Relaxed structures from a DFT study of Cl on O's site in amorphous In-Ga oxide (In:Ga = 3:1)

They can include metastable forms and reference structures, such as a clean host or a free molecule. Learned potentials proposed many of the starting structures, and made any amorphous part.

A periodic cell (ClGa18In54O107, charge -1), relaxed in HSE06:
180
Lattice="13.3577 0 0 0 13.3577 0 0 0 13.3577" pbc="T T T"
O 2.216 13.284 0.004
In 1.181 8.683 0.144
Ga 11.941 10.438 0.208
In 13.245 4.568 0.276
O 11.778 8.612 0.522
O 8.251 8.688 0.476
O 2.992 9.872 0.485
O 0.386 10.544 0.514
O 11.658 5.995 0.592
Ga 11.602 0.216 0.694
O 6.529 5.918 0.684
O 3.637 2.447 1.101
Ga 4.52 9.082 1.166
O 11.19 11.771 1.161
O 11.777 3.263 1.269
In 1.397 1.805 1.423
In 10.198 4.549 1.372
O 13.266 0.275 1.483
In 6.533 11.923 1.495
In 1.315 12.082 1.536
O 6.601 3.035 1.628
O 4.878 13.12 1.698
O 1.33 4.578 1.771
In 2.721 6.119 1.901
O 1.279 7.707 1.888
In 8.353 1.901 1.963
O 10.404 0.709 2.137
O 9.418 6.354 2.076
O 4.297 7.543 2.121
Ga 8.383 9.081 2.217
O 5.528 10.215 2.158
Ga 4.916 3.06 2.319
In 11.466 7.292 2.279
O 7.763 0.027 2.449
O 8.136 10.848 2.551
In 5.928 6.362 2.748
O 4.395 4.787 2.772
In 9.807 12.126 2.843
O 2.249 0.341 2.86
O 9.494 3.327 3.019
In 11.493 2.224 3.083
O 9.873 8.586 3.229
O 0.2 2.356 3.274
O 7.149 8.175 3.325
O 0.945 10.902 3.339
O 12.094 5.491 3.447
In 1.077 8.813 3.532
In 4.229 0.205 3.61
In 0.575 4.397 3.704
O 4.975 2.118 3.929
O 11.197 11.018 3.867
O 1.949 6.002 4.027
O 12.496 8.162 3.992
O 7.297 5.441 4.125
In 8.75 6.909 4.131
In 6.256 10.196 4.102
Ga 7.374 0.061 4.3
O 5.857 12.391 4.339
Ga 12.887 11.42 4.411
In 1.3 1.055 4.636
O 7.574 1.858 4.672
O 12.912 13.195 4.671
O 2.144 3.187 4.806
In 3.494 4.849 4.751
O 4.314 9.975 4.826
O 8.882 12.552 4.808
O 4.804 6.594 4.908
In 10.877 9.297 4.998
O 10.851 2.128 5.063
In 9.093 3.273 5.205
In 12.337 6.381 5.317
O 1.925 8.713 5.316
O 10.41 7.201 5.543
O 3.094 13.355 5.495
Ga 6.059 2.559 5.572
O 7.528 10.161 5.72
In 3.843 8.15 5.799
O 4.935 3.995 5.976
O 13.086 4.535 6.003
O 12.701 10.311 5.953
In 6.34 5.678 6.084
In 3.619 11.375 6.071
In 11.784 0.677 6.2
O 7.831 7.17 6.322
Ga 8.845 11.61 6.397
O 0.474 1.485 6.548
O 7.463 3.855 6.525
O 10.165 4.594 6.505
O 9.998 10.158 6.669
O 5.75 1.188 6.768
In 1.427 3.374 6.774
Ga 7.165 8.846 6.936
In 0.849 9.239 7.001
O 2.52 5.191 7.054
O 13.292 7.239 7.091
O 10.418 12.773 7.127
O 5.341 8.768 7.158
O 2.072 10.864 7.34
In 9.488 6.352 7.364
In 3.768 0.781 7.507
In 11.767 3.833 7.575
O 4.595 12.221 7.628
O 2.715 7.945 7.734
O 3.066 2.627 7.848
Ga 1.563 6.521 7.799
In 11.54 11.014 7.817
O 7.814 12.21 7.818
O 11.45 1.815 8.01
O 5.355 6.064 7.966
Ga 6.902 0.456 8.06
In 4.237 4.326 8.055
O 13.038 12.501 8.062
O 8.287 1.723 8.17
O 0.276 3.293 8.543
O 7.804 8.896 8.623
In 0.097 1.145 8.746
O 10.313 7.674 8.67
Ga 1.315 11.861 8.653
In 7.649 3.643 8.776
O 12.982 9.595 8.775
O 2.185 0.133 8.92
In 9.897 0.584 8.885
In 4.581 7.867 8.903
O 5.643 3.256 9.029
O 8.769 5.37 9.225
In 12.27 7.356 9.15
O 11.735 5.177 9.258
O 10.063 11.193 9.409
O 0.868 6.415 9.503
Ga 8.365 10.428 9.492
In 4.928 11.613 9.519
O 5.82 0.34 9.598
O 4.329 9.676 9.915
In 8.795 7.501 10.17
O 11.338 0.093 10.342
In 0.303 4.357 10.262
O 6.822 11.083 10.277
O 1.189 11.366 10.414
O 8.583 0.393 10.608
O 4.085 6.856 10.625
Ga 0.082 9.861 10.687
O 0.424 1.34 10.77
In 5.435 2.242 10.795
O 10.302 2.657 10.755
O 2.219 4.558 10.897
In 10.375 4.723 10.94
O 7.492 3.131 10.955
O 12.421 8.275 10.999
O 8.754 9.391 11.028
Ga 10.775 11.854 10.977
In 2.099 0.093 11.181
In 2.137 6.634 11.323
O 3.843 12.101 11.296
Ga 8.794 1.946 11.529
O 1.706 8.89 11.48
In 6.967 12.793 11.464
O 3.517 1.744 11.568
O 7.212 7.136 11.586
O 10.249 6.706 11.652
O 12.067 10.808 11.729
In 11.983 1.637 11.831
O 12.299 4.028 11.774
In 3.502 10.064 11.774
O 5.183 4.094 12.155
In 7.065 9.461 12.209
In 5.235 6.42 12.344
O 6.059 1.007 12.436
Ga 11.915 7.271 12.498
In 3.081 3.674 12.592
Cl 9.253 11.867 12.623
O 0.442 6.625 12.651
O 5.154 8.693 12.778
O 6.435 11.354 12.915
O 8.992 4.735 12.986
O 1.155 2.923 13.097
In 7.051 3.781 13.087
O 3.26 5.925 13.173
In 4.211 0.628 13.33
O 8.608 2.147 13.317
In 8.432 6.706 13.338
